Relaxed structures: P4/mbm V3B2(100) on Pm-3m SrTiO3(110)

4 cells of V3B2(100) on 3 of SrTiO3(110), with [010] along [1-10]; the film is strained by −2.5% and −3.2% in the plane and +1.2% along its normal. The learned potential PET-MAD placed the film on the substrate, for up to three pairs of terminations. DFT then relaxed up to 6 Å on each side of the interface, with the rest of the substrate held and the rest of the film rigid, and the same atoms of each slab alone.

The interface (32 B, 63 O, 21 Sr, 21 Ti and 48 V atoms), relaxed in r2SCAN+rVV10:
185
Lattice="0 5.5182 0 -11.7059 0 0 0 0 44.8" pbc="T T F"
O -9.752 4.438 7.148
O -5.85 4.438 7.148
O -1.948 4.438 7.148
O -11.704 2.602 8.054
O -7.802 2.602 8.054
O -3.9 2.602 8.054
Sr -11.704 0.075 8.23
Sr -7.802 0.075 8.23
Sr -3.901 0.075 8.23
Ti -9.754 3.034 8.177
Ti -5.852 3.034 8.177
Ti -1.95 3.034 8.177
O -9.754 1.203 9.467
O -5.852 1.203 9.467
O -1.95 1.203 9.467
O -9.755 3.964 9.727
O -5.854 3.964 9.727
O -1.952 3.964 9.727
Ti -9.753 0.065 10.954
Ti -5.851 0.065 10.954
Ti -1.949 0.065 10.954
Sr -11.705 2.793 11
Sr -7.803 2.793 11
Sr -3.901 2.793 11
O -7.804 5.502 10.962
O -3.902 5.502 10.962
O 0 5.502 10.962
O -9.755 1.38 12.347
O -5.853 1.38 12.347
O -1.951 1.38 12.347
O -9.755 4.139 12.347
O -5.853 4.139 12.347
O -1.951 4.139 12.347
Sr -7.804 0 13.726
Sr -3.902 0 13.726
Sr 0 0 13.726
Ti -9.755 2.759 13.726
O -7.804 2.759 13.726
Ti -5.853 2.759 13.726
O -3.902 2.759 13.726
Ti -1.951 2.759 13.726
O 0 2.759 13.726
O -9.755 1.38 15.106
O -5.853 1.38 15.106
O -1.951 1.38 15.106
O -9.755 4.139 15.106
O -5.853 4.139 15.106
O -1.951 4.139 15.106
Ti -9.755 0 16.485
O -7.804 0 16.485
Ti -5.853 0 16.485
O -3.902 0 16.485
Ti -1.951 0 16.485
O 0 0 16.485
Sr -7.804 2.759 16.485
Sr -3.902 2.759 16.485
Sr 0 2.759 16.485
O -9.755 1.38 17.865
O -5.853 1.38 17.865
O -1.951 1.38 17.865
O -9.755 4.139 17.865
O -5.853 4.139 17.865
O -1.951 4.139 17.865
Sr -7.804 0 19.245
Sr -3.902 0 19.245
Sr 0 0 19.245
Ti -9.755 2.759 19.245
O -7.804 2.759 19.245
Ti -5.853 2.759 19.245
O -3.902 2.759 19.245
Ti -1.951 2.759 19.245
O 0 2.759 19.245
O -5.853 4.158 20.622
O -9.75 1.416 20.715
O -5.853 1.419 20.709
O -1.956 1.415 20.716
O -9.742 4.137 20.668
O -1.963 4.137 20.669
Sr -7.804 2.752 21.894
Sr -3.902 2.752 21.894
Sr 0 2.757 21.912
Ti -9.779 5.51 22
Ti -5.853 5.505 21.974
Ti -1.927 5.509 22
O 0 5.49 21.984
O -7.823 5.508 22.073
O -3.883 5.507 22.073
O -5.853 4.045 23.352
O -5.853 1.193 23.512
O -9.834 4.148 23.494
O -1.871 4.148 23.494
O -9.9 1.304 23.577
O -1.806 1.304 23.578
Ti -5.853 2.704 24.623
Ti -9.658 2.768 24.704
Ti -2.048 2.768 24.704
Sr -7.746 5.49 24.701
Sr -3.96 5.49 24.702
O -7.758 2.439 24.799
O -3.948 2.44 24.798
Sr 0 0.062 24.852
O 0.001 2.865 25.4
O -5.853 4.142 26.093
O -8.999 4.041 26.223
O -2.707 4.041 26.223
V -7.386 2.91 26.822
V -4.321 2.91 26.822
V -10.46 3.034 27.041
V -1.245 3.033 27.04
B -7.348 0.948 27.753
B -4.359 0.948 27.752
B -10.241 0.998 27.751
B -1.466 0.998 27.751
V -5.853 4.846 27.893
V -8.791 4.859 28.002
V -2.916 4.858 28.001
V -0.001 4.905 28.2
V -8.777 2.093 28.95
V -5.853 2.082 28.872
V -2.93 2.093 28.95
V -0.001 2.106 28.977
B -7.311 3.723 29.167
B -4.396 3.723 29.167
B -10.216 3.718 29.257
B -1.491 3.718 29.257
V -10.233 0.326 29.935
V -7.31 0.323 29.906
V -4.397 0.323 29.906
V -1.474 0.326 29.935
B -7.303 2.49 30.525
B -4.404 2.49 30.525
B -10.231 2.49 30.572
B -1.476 2.49 30.572
V -8.765 4.099 30.927
V -5.853 4.104 30.893
V -2.942 4.099 30.927
V -0.001 4.095 30.95
V -8.773 1.341 31.774
V -5.854 1.344 31.764
V -2.934 1.341 31.774
V -0.001 1.339 31.783
B -7.31 5.247 32.144
B -4.398 5.247 32.144
B -10.237 5.246 32.155
B -1.47 5.246 32.155
V -10.243 3.106 32.791
V -7.316 3.106 32.791
V -4.39 3.106 32.791
V -1.464 3.106 32.791
B -10.243 0.959 33.427
B -7.317 0.959 33.427
B -4.391 0.959 33.427
B -1.464 0.959 33.427
V -8.781 4.861 33.81
V -5.854 4.861 33.81
V -2.928 4.861 33.81
V -0.001 4.861 33.81
V -8.78 2.118 34.627
V -5.854 2.118 34.627
V -2.927 2.118 34.627
V -0.001 2.118 34.627
B -10.243 3.724 35.063
B -7.317 3.724 35.063
B -4.39 3.724 35.063
B -1.464 3.724 35.063
V -10.242 0.343 35.63
V -7.316 0.343 35.63
V -4.389 0.343 35.63
V -1.463 0.343 35.63
B -10.242 2.455 36.296
B -7.316 2.455 36.296
B -4.389 2.455 36.296
B -1.463 2.455 36.296
V -8.781 4.061 36.734
V -5.855 4.061 36.734
V -2.928 4.061 36.734
V -0.002 4.061 36.734
V -8.781 1.284 37.471
V -5.854 1.284 37.471
V -2.928 1.284 37.471
V -0.002 1.284 37.471
B -10.243 5.321 37.708
B -7.317 5.321 37.708
B -4.39 5.321 37.708
B -1.464 5.321 37.708

The strained slab of P4/mbm V3B2(100) alone (32 B and 48 V atoms), relaxed in r2SCAN+rVV10:
80
Lattice="0 5.5182 0 -11.7059 0 0 0 0 24" pbc="T T F"
V -10.399 2.987 6.644
V -7.157 2.976 6.643
V -4.546 2.987 6.644
V -1.304 2.976 6.643
B -10.187 0.914 7.365
B -7.373 0.913 7.366
B -4.334 0.915 7.365
B -1.52 0.913 7.366
V -5.854 4.867 7.618
V -0.001 4.867 7.618
V -8.78 4.794 7.66
V -2.927 4.794 7.66
V -8.78 2.082 8.504
V -5.853 2.083 8.47
V -2.927 2.082 8.504
V 0 2.083 8.47
B -10.255 3.686 8.837
B -7.305 3.686 8.836
B -4.402 3.686 8.837
B -1.452 3.686 8.836
V -10.232 0.286 9.519
V -7.328 0.285 9.52
V -4.379 0.286 9.519
V -1.475 0.286 9.52
B -10.245 2.448 10.145
B -7.315 2.448 10.145
B -4.391 2.448 10.145
B -1.462 2.448 10.145
V -8.78 4.057 10.525
V -5.853 4.063 10.524
V -2.927 4.057 10.525
V 0 4.063 10.524
V -8.78 1.306 11.368
V -5.853 1.304 11.371
V -2.927 1.306 11.368
V -0.001 1.304 11.371
B -10.245 5.211 11.749
B -7.315 5.211 11.749
B -4.392 5.211 11.749
B -1.462 5.211 11.749
V -10.243 3.07 12.389
V -7.316 3.07 12.389
V -4.39 3.07 12.389
V -1.463 3.07 12.389
B -10.243 0.924 13.025
B -7.317 0.924 13.025
B -4.39 0.924 13.025
B -1.464 0.924 13.025
V -8.78 4.825 13.408
V -5.854 4.825 13.408
V -2.927 4.825 13.408
V -0.001 4.825 13.408
V -8.78 2.083 14.225
V -5.853 2.083 14.225
V -2.927 2.083 14.225
V 0 2.083 14.225
B -10.243 3.689 14.662
B -7.317 3.689 14.662
B -4.39 3.689 14.662
B -1.464 3.689 14.662
V -10.242 0.308 15.228
V -7.316 0.308 15.228
V -4.389 0.308 15.228
V -1.463 0.308 15.228
B -10.242 2.42 15.894
B -7.316 2.42 15.894
B -4.389 2.42 15.894
B -1.463 2.42 15.894
V -8.781 4.026 16.332
V -5.855 4.026 16.332
V -2.928 4.026 16.332
V -0.002 4.026 16.332
V -8.781 1.249 17.069
V -5.854 1.249 17.069
V -2.928 1.249 17.069
V -0.001 1.249 17.069
B -10.243 5.286 17.306
B -7.317 5.286 17.306
B -4.39 5.286 17.306
B -1.464 5.286 17.306

The interface (32 B, 63 O, 21 Sr, 21 Ti and 48 V atoms), relaxed in r2SCAN+rVV10:
185
Lattice="0 5.5182 0 -11.7059 0 0 0 0 44.8" pbc="T T F"
O -9.752 4.438 7.258
O -5.85 4.438 7.258
O -1.948 4.438 7.258
O -11.704 2.602 8.163
O -7.802 2.602 8.163
O -3.9 2.602 8.163
Sr -11.704 0.075 8.34
Sr -7.802 0.075 8.34
Sr -3.901 0.075 8.34
Ti -9.754 3.034 8.286
Ti -5.852 3.034 8.286
Ti -1.95 3.034 8.286
O -9.754 1.203 9.576
O -5.852 1.203 9.576
O -1.95 1.203 9.576
O -9.755 3.964 9.836
O -5.854 3.964 9.836
O -1.952 3.964 9.836
Ti -9.753 0.065 11.063
Ti -5.851 0.065 11.063
Ti -1.949 0.065 11.063
Sr -11.705 2.793 11.11
Sr -7.803 2.793 11.11
Sr -3.901 2.793 11.11
O -7.804 5.502 11.071
O -3.902 5.502 11.071
O 0 5.502 11.071
O -9.755 1.38 12.456
O -5.853 1.38 12.456
O -1.951 1.38 12.456
O -9.755 4.139 12.456
O -5.853 4.139 12.456
O -1.951 4.139 12.456
Sr -7.804 0 13.836
Sr -3.902 0 13.836
Sr 0 0 13.836
Ti -9.755 2.759 13.836
O -7.804 2.759 13.836
Ti -5.853 2.759 13.836
O -3.902 2.759 13.836
Ti -1.951 2.759 13.836
O 0 2.759 13.836
O -9.755 1.38 15.215
O -5.853 1.38 15.215
O -1.951 1.38 15.215
O -9.755 4.139 15.215
O -5.853 4.139 15.215
O -1.951 4.139 15.215
Ti -9.755 0 16.595
O -7.804 0 16.595
Ti -5.853 0 16.595
O -3.902 0 16.595
Ti -1.951 0 16.595
O 0 0 16.595
Sr -7.804 2.759 16.595
Sr -3.902 2.759 16.595
Sr 0 2.759 16.595
O -9.755 1.38 17.975
O -5.853 1.38 17.975
O -1.951 1.38 17.975
O -9.755 4.139 17.975
O -5.853 4.139 17.975
O -1.951 4.139 17.975
Sr -7.804 0 19.354
Sr -3.902 0 19.354
Sr 0 0 19.354
Ti -9.755 2.759 19.354
O -7.804 2.759 19.354
Ti -5.853 2.759 19.354
O -3.902 2.759 19.354
Ti -1.951 2.759 19.354
O 0 2.759 19.354
O -1.948 4.213 20.692
O -9.774 1.418 20.799
O -5.832 1.42 20.801
O -9.758 4.155 20.763
O -5.849 4.157 20.759
O -1.951 1.456 20.872
Sr -11.679 2.762 22.02
Sr -7.805 2.764 22
Sr -3.925 2.762 22.019
Ti -9.748 0.003 22.11
Ti -5.857 0.002 22.107
O -7.801 0.06 22.104
Ti -1.95 5.484 22.109
O -11.692 5.507 22.206
O -3.912 5.5 22.201
O -1.948 3.915 23.344
O -9.733 1.362 23.636
O -5.859 1.354 23.638
O -9.63 4.16 23.559
O -5.974 4.151 23.551
O -1.953 1.106 23.769
Ti -1.948 2.709 24.741
Sr -7.799 0.005 24.829
Ti -9.782 2.788 24.822
Ti -5.821 2.785 24.817
Sr -3.893 5.496 24.932
Sr -0.007 5.498 24.928
O -11.69 2.765 24.982
O -3.911 2.773 24.988
O -7.792 2.422 25.41
O -1.942 4.032 26.142
O -9.352 4.268 26.391
O -6.223 4.272 26.385
V -3.434 2.762 27.058
V -0.449 2.759 27.056
V -9.126 2.461 27.169
V -6.46 2.471 27.174
B -1.943 1.255 27.371
B -10.711 1.15 27.495
B -4.878 1.155 27.496
B -7.79 1.014 27.76
V -10.566 4.504 27.929
V -7.798 4.467 27.907
V -5.021 4.507 27.932
V -1.941 4.562 27.985
B -10.724 2.389 28.697
B -4.863 2.392 28.699
B -1.94 2.421 28.67
B -7.793 2.349 28.811
V -3.395 0.766 29.014
V -0.487 0.766 29.012
V -9.284 0.724 29.175
V -6.301 0.725 29.176
V -9.27 3.519 29.918
V -6.317 3.52 29.919
V -3.401 3.53 29.894
V -0.479 3.529 29.892
B -10.755 5.117 30.275
B -7.793 5.093 30.297
B -4.831 5.117 30.276
B -1.94 5.138 30.257
V -10.743 1.754 30.941
V -4.844 1.754 30.942
V -1.94 1.768 30.917
V -7.793 1.739 30.968
B -1.94 3.901 31.547
B -10.73 3.898 31.559
B -7.793 3.892 31.572
B -4.856 3.898 31.56
V -9.265 5.504 31.947
V -6.321 5.504 31.947
V -3.394 5.515 31.934
V -0.486 5.515 31.934
V -9.257 2.75 32.798
V -6.33 2.75 32.798
V -3.404 2.75 32.798
V -0.477 2.75 32.798
B -10.72 1.142 33.18
B -7.793 1.142 33.18
B -4.867 1.142 33.18
B -1.94 1.142 33.18
V -10.72 4.516 33.8
V -7.794 4.516 33.8
V -4.867 4.516 33.8
V -1.941 4.516 33.8
B -10.72 2.365 34.465
B -7.793 2.365 34.465
B -4.867 2.365 34.465
B -1.94 2.365 34.465
V -9.256 0.77 34.826
V -6.33 0.77 34.826
V -3.403 0.77 34.826
V -0.477 0.77 34.826
V -9.257 3.519 35.639
V -6.33 3.519 35.639
V -3.404 3.519 35.639
V -0.477 3.519 35.639
B -10.72 5.178 36.018
B -7.793 5.178 36.018
B -4.867 5.178 36.018
B -1.94 5.178 36.018
V -10.72 1.775 36.822
V -7.794 1.775 36.822
V -4.867 1.775 36.822
V -1.941 1.775 36.822
B -10.721 3.935 37.212
B -7.794 3.935 37.212
B -4.868 3.935 37.212
B -1.941 3.935 37.212
V -9.257 5.38 37.595
V -6.33 5.38 37.595
V -3.404 5.38 37.595
V -0.477 5.38 37.595

The strained slab of P4/mbm V3B2(100) alone (32 B and 48 V atoms), relaxed in r2SCAN+rVV10:
80
Lattice="0 5.5182 0 -11.7059 0 0 0 0 24" pbc="T T F"
V -9.252 2.646 6.768
V -6.325 2.645 6.768
V -3.399 2.646 6.768
V -0.472 2.646 6.768
B -10.715 1.201 7.15
B -7.788 1.201 7.15
B -4.862 1.201 7.15
B -1.935 1.201 7.15
V -10.715 4.512 7.553
V -7.788 4.512 7.553
V -4.862 4.512 7.553
V -1.935 4.512 7.553
B -10.715 2.421 8.36
B -7.788 2.421 8.36
B -4.862 2.421 8.36
B -1.935 2.421 8.36
V -9.252 0.745 8.706
V -6.325 0.745 8.706
V -3.398 0.745 8.706
V -0.472 0.745 8.706
V -9.251 3.533 9.537
V -6.325 3.533 9.537
V -3.399 3.533 9.537
V -0.472 3.533 9.537
B -10.715 5.123 9.901
B -7.788 5.123 9.901
B -4.862 5.123 9.901
B -1.935 5.123 9.901
V -10.715 1.758 10.557
V -7.788 1.758 10.557
V -4.862 1.758 10.557
V -1.935 1.758 10.557
B -10.715 3.904 11.186
B -7.788 3.904 11.186
B -4.862 3.904 11.186
B -1.935 3.904 11.186
V -9.251 5.516 11.564
V -6.325 5.516 11.564
V -3.398 5.516 11.564
V -0.472 5.516 11.564
V -9.251 2.754 12.421
V -6.325 2.754 12.421
V -3.398 2.754 12.421
V -0.472 2.754 12.421
B -10.714 1.146 12.803
B -7.788 1.146 12.803
B -4.862 1.146 12.803
B -1.935 1.146 12.803
V -10.715 4.52 13.423
V -7.789 4.52 13.423
V -4.862 4.52 13.423
V -1.936 4.52 13.423
B -10.715 2.369 14.088
B -7.788 2.369 14.088
B -4.862 2.369 14.088
B -1.935 2.369 14.088
V -9.251 0.774 14.449
V -6.325 0.774 14.449
V -3.398 0.774 14.449
V -0.472 0.774 14.449
V -9.251 3.523 15.262
V -6.325 3.523 15.262
V -3.398 3.523 15.262
V -0.472 3.523 15.262
B -10.714 5.182 15.641
B -7.788 5.182 15.641
B -4.862 5.182 15.641
B -1.935 5.182 15.641
V -10.715 1.779 16.445
V -7.789 1.779 16.445
V -4.862 1.779 16.445
V -1.936 1.779 16.445
B -10.716 3.939 16.835
B -7.789 3.939 16.835
B -4.862 3.939 16.835
B -1.936 3.939 16.835
V -9.252 5.384 17.218
V -6.325 5.384 17.218
V -3.399 5.384 17.218
V -0.472 5.384 17.218

The interface (32 B, 63 O, 21 Sr, 21 Ti and 48 V atoms), relaxed in r2SCAN+rVV10:
185
Lattice="0 5.5182 0 -11.7059 0 0 0 0 44.8" pbc="T T F"
O -9.752 4.438 7.096
O -5.85 4.438 7.096
O -1.948 4.438 7.096
O -11.704 2.602 8.001
O -7.802 2.602 8.001
O -3.9 2.602 8.001
Ti -9.754 3.034 8.124
Ti -5.852 3.034 8.124
Ti -1.95 3.034 8.124
Sr -11.704 0.075 8.178
Sr -7.802 0.075 8.178
Sr -3.901 0.075 8.178
O -9.754 1.203 9.414
O -5.852 1.203 9.414
O -1.95 1.203 9.414
O -9.755 3.964 9.674
O -5.854 3.964 9.674
O -1.952 3.964 9.674
Ti -9.753 0.065 10.901
Ti -5.851 0.065 10.901
Ti -1.949 0.065 10.901
Sr -11.705 2.793 10.948
Sr -7.803 2.793 10.948
Sr -3.901 2.793 10.948
O -7.804 5.502 10.909
O -3.902 5.502 10.909
O 0 5.502 10.909
O -9.755 1.38 12.294
O -5.853 1.38 12.294
O -1.951 1.38 12.294
O -9.755 4.139 12.294
O -5.853 4.139 12.294
O -1.951 4.139 12.294
Sr -7.804 0 13.674
Sr -3.902 0 13.674
Sr 0 0 13.674
Ti -9.755 2.759 13.674
O -7.804 2.759 13.674
Ti -5.853 2.759 13.674
O -3.902 2.759 13.674
Ti -1.951 2.759 13.674
O 0 2.759 13.674
O -9.755 1.38 15.053
O -5.853 1.38 15.053
O -1.951 1.38 15.053
O -9.755 4.139 15.053
O -5.853 4.139 15.053
O -1.951 4.139 15.053
Ti -9.755 0 16.433
O -7.804 0 16.433
Ti -5.853 0 16.433
O -3.902 0 16.433
Ti -1.951 0 16.433
O 0 0 16.433
Sr -7.804 2.759 16.433
Sr -3.902 2.759 16.433
Sr 0 2.759 16.433
O -9.755 1.38 17.812
O -5.853 1.38 17.812
O -1.951 1.38 17.812
O -9.755 4.139 17.812
O -5.853 4.139 17.812
O -1.951 4.139 17.812
Sr -7.804 0 19.192
Sr -3.902 0 19.192
Sr 0 0 19.192
Ti -9.755 2.759 19.192
O -7.804 2.759 19.192
Ti -5.853 2.759 19.192
O -3.902 2.759 19.192
Ti -1.951 2.759 19.192
O 0 2.759 19.192
O -9.754 4.211 20.515
O -5.851 1.401 20.639
O -1.953 1.403 20.639
O -5.878 4.135 20.602
O -1.926 4.136 20.602
O -9.755 1.447 20.691
Sr -3.902 2.75 21.911
Sr -7.758 2.77 21.855
Sr -0.045 2.771 21.854
Ti -9.754 5.514 21.938
O -3.902 5.451 21.857
O -7.77 0.003 22.019
Ti -5.822 0.005 21.954
Ti -1.981 0.007 21.953
O -0.034 0.002 22.017
O -9.755 3.87 23.128
O -5.739 4.097 23.406
O -2.064 4.099 23.407
O -5.597 1.298 23.495
O -2.205 1.299 23.492
O -9.754 0.963 23.586
O -7.785 2.494 24.357
O -0.018 2.495 24.354
Ti -9.754 2.667 24.477
Ti -5.926 2.77 24.696
Ti -1.878 2.772 24.695
Sr -11.693 5.402 24.675
Sr -7.819 5.398 24.681
Sr -3.901 5.464 24.721
O -3.894 2.999 25.259
O -9.746 3.835 25.931
O -6.516 3.938 26.127
O -1.27 3.936 26.127
B -5.386 1.106 27.068
B -2.394 1.107 27.067
B -11.174 1.081 27.205
B -8.309 1.079 27.21
V -3.891 2.584 27.178
V -9.742 2.635 27.408
V -6.836 2.602 27.426
V -0.944 2.606 27.424
V -6.791 5.239 28.021
V -0.987 5.244 28.026
V -9.742 5.282 28.125
V -3.889 5.4 28.177
B -11.206 3.7 28.643
B -8.279 3.699 28.643
B -5.29 3.707 28.608
B -2.489 3.708 28.607
V -5.354 1.597 29.223
V -2.425 1.598 29.222
V -11.199 1.584 29.289
V -8.285 1.584 29.291
B -11.217 4.965 29.819
B -8.267 4.965 29.82
B -5.352 4.97 29.808
B -2.427 4.97 29.808
V -6.801 3.355 30.236
V -3.889 3.368 30.248
V -0.978 3.355 30.235
V -9.742 3.367 30.262
V -9.742 0.572 31.063
V -6.813 0.571 31.058
V -3.889 0.587 31.061
V -0.965 0.571 31.058
B -11.211 2.206 31.474
B -8.273 2.206 31.475
B -5.351 2.203 31.464
B -2.427 2.203 31.464
V -11.211 4.356 32.105
V -8.273 4.356 32.105
V -5.351 4.358 32.099
V -2.426 4.358 32.099
B -11.206 0.976 32.743
B -8.279 0.976 32.743
B -5.353 0.976 32.743
B -2.426 0.976 32.743
V -9.742 2.588 33.118
V -6.815 2.588 33.118
V -3.889 2.588 33.118
V -0.962 2.588 33.118
V -9.742 5.346 33.955
V -6.815 5.346 33.955
V -3.889 5.346 33.955
V -0.962 5.346 33.955
B -11.205 3.739 34.343
B -8.279 3.739 34.343
B -5.352 3.739 34.343
B -2.426 3.739 34.343
V -11.206 1.583 34.966
V -8.279 1.583 34.966
V -5.353 1.583 34.966
V -2.426 1.583 34.966
B -11.206 4.989 35.652
B -8.279 4.989 35.652
B -5.353 4.989 35.652
B -2.426 4.989 35.652
V -9.743 3.392 36.015
V -6.816 3.392 36.015
V -3.89 3.392 36.015
V -0.963 3.392 36.015
V -9.743 0.618 36.833
V -6.816 0.618 36.833
V -3.89 0.618 36.833
V -0.963 0.618 36.833
B -11.206 2.181 37.087
B -8.28 2.181 37.087
B -5.354 2.181 37.087
B -2.427 2.181 37.087
V -11.204 4.185 37.805
V -8.277 4.185 37.805
V -5.351 4.185 37.805
V -2.424 4.185 37.805

The strained slab of P4/mbm V3B2(100) alone (32 B and 48 V atoms), relaxed in r2SCAN+rVV10:
80
Lattice="0 5.5182 0 -11.7059 0 0 0 0 24" pbc="T T F"
B -11.209 1.046 6.671
B -8.283 1.046 6.671
B -5.356 1.046 6.671
B -2.43 1.046 6.671
V -9.746 2.53 6.927
V -6.819 2.53 6.927
V -3.893 2.53 6.927
V -0.967 2.53 6.927
V -9.746 5.329 7.64
V -6.819 5.329 7.64
V -3.893 5.329 7.64
V -0.967 5.329 7.64
B -11.209 3.715 8.088
B -8.283 3.715 8.088
B -5.356 3.715 8.088
B -2.43 3.715 8.088
V -11.209 1.615 8.761
V -8.283 1.615 8.761
V -5.356 1.615 8.761
V -2.43 1.615 8.761
B -11.209 4.98 9.316
B -8.283 4.98 9.316
B -5.356 4.98 9.316
B -2.43 4.98 9.316
V -9.746 3.387 9.755
V -6.819 3.387 9.755
V -3.893 3.387 9.755
V -0.967 3.387 9.755
V -9.746 0.594 10.57
V -6.819 0.594 10.57
V -3.893 0.594 10.57
V -0.967 0.594 10.57
B -11.209 2.225 10.972
B -8.283 2.225 10.972
B -5.356 2.225 10.972
B -2.43 2.225 10.972
V -11.209 4.376 11.606
V -8.283 4.376 11.606
V -5.356 4.376 11.606
V -2.43 4.376 11.606
B -11.21 0.995 12.246
B -8.283 0.995 12.246
B -5.357 0.995 12.246
B -2.43 0.995 12.246
V -9.746 2.606 12.621
V -6.819 2.606 12.621
V -3.893 2.606 12.621
V -0.966 2.606 12.621
V -9.745 5.365 13.458
V -6.819 5.365 13.458
V -3.893 5.365 13.458
V -0.966 5.365 13.458
B -11.209 3.758 13.846
B -8.283 3.758 13.846
B -5.356 3.758 13.846
B -2.43 3.758 13.846
V -11.21 1.601 14.469
V -8.283 1.601 14.469
V -5.357 1.601 14.469
V -2.43 1.601 14.469
B -11.21 5.008 15.155
B -8.283 5.008 15.155
B -5.357 5.008 15.155
B -2.43 5.008 15.155
V -9.747 3.41 15.517
V -6.82 3.41 15.517
V -3.894 3.41 15.517
V -0.967 3.41 15.517
V -9.747 0.637 16.335
V -6.82 0.637 16.335
V -3.894 0.637 16.335
V -0.967 0.637 16.335
B -11.21 2.2 16.59
B -8.284 2.2 16.59
B -5.357 2.2 16.59
B -2.431 2.2 16.59
V -11.207 4.203 17.307
V -8.281 4.203 17.307
V -5.354 4.203 17.307
V -2.428 4.203 17.307
